Relaxed point defects in TiCs2I6 (Fm-3m)

Each is one defect in a periodic cell, named by the atoms that it adds and removes. Nearby atoms may have rearranged, and its site needn't be the most stable one. Unless it was free, the lattice is the bulk crystal's, which may come from another functional.

One interstitial H atom (Cs12HI36Ti6, charge +1), loosely relaxed in HSE06:
55
Lattice="11.6484 -5.8242 5.8242 11.6484 5.8242 -5.8242 5.8242 11.6484 5.8242" pbc="T T T"
I 11.608 5.888 -3.146
Cs 14.693 2.796 -2.792
Cs 14.599 8.783 -2.697
I 3.02 0.006 0.009
Ti 22.916 0.094 0.002
H 3.976 1.367 0.01
I 11.675 2.738 -0.028
I 5.775 2.99 0.015
I 17.529 3.041 0.035
I 8.509 5.701 -0.005
I 14.757 5.776 0.003
Ti 17.509 5.799 0.035
I 20.25 5.784 0.031
I 17.514 8.541 0.034
I 11.684 8.867 0.017
Ti 11.664 11.616 0.015
I 14.417 11.659 0.009
I 17.746 14.922 0.009
I 11.663 -0.019 2.717
I 11.675 11.609 2.749
I 23.343 11.609 2.732
I 5.802 5.784 2.755
I 17.483 5.794 2.77
Cs 8.847 8.583 2.815
Cs 8.777 2.842 2.943
Cs 14.545 2.891 2.872
Cs 14.599 8.699 2.921
Cs 20.406 8.717 2.899
Cs 20.339 2.975 3.003
I 17.507 11.651 3.047
Cs 14.563 14.428 2.986
I 5.858 -0.026 3.108
I 17.438 -0.047 3.107
I 11.686 5.757 3.058
I 23.298 5.769 3.095
I 11.593 -3.081 5.821
I 14.691 -0.106 5.842
Ti 17.412 0.001 5.845
I 17.437 2.709 5.846
I 11.675 3.03 5.818
I 8.937 5.787 5.819
Ti 11.684 5.768 5.797
I 14.428 5.784 5.818
I 11.67 8.518 5.781
I 23.299 8.541 5.822
I 17.49 8.893 5.788
I 14.747 11.639 5.799
Ti 17.494 11.643 5.788
I 20.245 11.636 5.802
I 26.167 11.582 5.839
I 20.563 5.787 5.86
Cs 20.377 8.812 8.543
Cs 14.511 8.81 8.612
Cs 14.503 2.818 8.672
I 17.424 5.893 8.971

One interstitial H atom (Cs12HI36Ti6, atomic moments summing to 0.9 μB), loosely relaxed in HSE06:
55
Lattice="11.6484 -5.8242 5.8242 11.6484 5.8242 -5.8242 5.8242 11.6484 5.8242" pbc="T T T"
I 11.666 5.87 -3.003
Cs 14.598 2.86 -2.79
Cs 14.507 8.745 -2.739
Ti 23.172 0.085 0.01
H 3.915 1.327 0.015
I 11.647 2.741 -0.01
I 5.717 2.99 0.014
I 17.504 3.036 0.042
I 8.482 5.703 0.005
I 14.762 5.781 0.036
Ti 17.51 5.777 0.045
I 20.252 5.783 0.028
I 17.497 8.531 0.031
I 11.677 8.895 0.038
Ti 11.651 11.649 0.005
I 14.409 11.674 0.021
I 17.838 14.818 0.005
I 11.646 -0.018 2.721
I 5.772 5.784 2.747
I 23.298 11.616 2.721
I 11.652 11.662 2.747
I 17.515 5.781 2.78
Cs 8.755 8.648 2.797
Cs 20.466 2.817 2.885
Cs 8.737 2.851 2.927
Cs 14.538 2.888 2.892
Cs 14.576 8.714 2.915
Cs 20.403 8.716 2.898
Cs 14.641 14.595 2.863
I 11.654 5.76 3.046
I 5.868 -0.05 3.116
I 17.397 -0.065 3.098
I 23.33 5.816 3.091
I 17.495 11.662 3.05
I 11.796 -3.018 5.83
I 14.677 -0.017 5.846
Ti 17.383 0.019 5.829
I 17.465 2.719 5.807
I 11.672 3.019 5.824
I 8.919 5.76 5.791
Ti 11.659 5.761 5.798
I 14.403 5.772 5.792
I 20.559 5.775 5.802
I 11.67 8.509 5.789
I 23.271 8.563 5.824
I 17.463 8.901 5.773
I 8.837 11.574 5.837
I 14.727 11.648 5.797
Ti 17.464 11.65 5.792
I 20.221 11.639 5.816
I 26.265 11.596 5.842
Cs 20.298 8.741 8.581
Cs 14.617 8.651 8.748
Cs 14.627 2.978 8.797
I 17.484 5.866 8.843

One interstitial H atom (Cs12HI36Ti6, charge -1), loosely relaxed in HSE06:
55
Lattice="11.6484 -5.8242 5.8242 11.6484 5.8242 -5.8242 5.8242 11.6484 5.8242" pbc="T T T"
Cs 14.418 3.057 -3.058
I 11.603 5.875 -3.081
Cs 8.833 2.956 -2.957
Cs 14.512 8.643 -2.956
I 17.427 14.736 -0.051
Ti 11.654 -0.002 0.001
I 14.394 0 -0.001
I 2.735 0.053 -0.049
I 11.65 2.744 0.003
I 5.831 3.071 -0.01
I 17.459 3.073 -0.005
Ti 5.824 5.816 -0.002
I 8.568 5.82 0.014
I 14.727 5.824 0.006
Ti 17.473 5.806 -0.01
I 20.216 5.827 0.007
I 17.466 8.561 -0.006
I 11.641 8.906 0.022
I 14.393 11.635 0.005
Ti 11.648 11.652 0.009
I 20.37 -0.102 0.109
I 11.654 0.002 2.746
I 5.816 5.803 2.744
I 17.479 5.818 2.743
I 23.285 11.651 2.749
I 11.655 11.657 2.754
Cs 20.465 2.835 2.885
Cs 8.725 2.921 2.9
Cs 14.572 2.9 2.924
Cs 14.549 8.746 2.901
Cs 20.396 8.724 2.924
Cs 8.858 -3.039 3.039
Cs 14.524 -2.987 2.989
Cs 8.682 8.788 3.006
I 5.839 -0.015 3.076
I 17.449 -0.025 3.08
I 11.642 5.829 3.085
I 23.321 5.859 3.09
I 17.475 11.643 3.079
H 10.577 -4.751 4.765
Ti 11.51 -5.684 5.692
I 14.731 0.031 5.839
I 17.498 2.736 5.792
I 11.654 3.08 5.829
I 8.902 5.817 5.823
Ti 11.647 5.833 5.839
I 14.39 5.819 5.821
I 20.555 5.813 5.796
I 11.66 8.571 5.838
I 17.477 8.902 5.82
I 14.733 11.64 5.83
I 11.746 -2.892 5.93
I 23.273 8.57 5.852
I 17.565 5.73 8.721
Cs 14.643 2.944 8.816
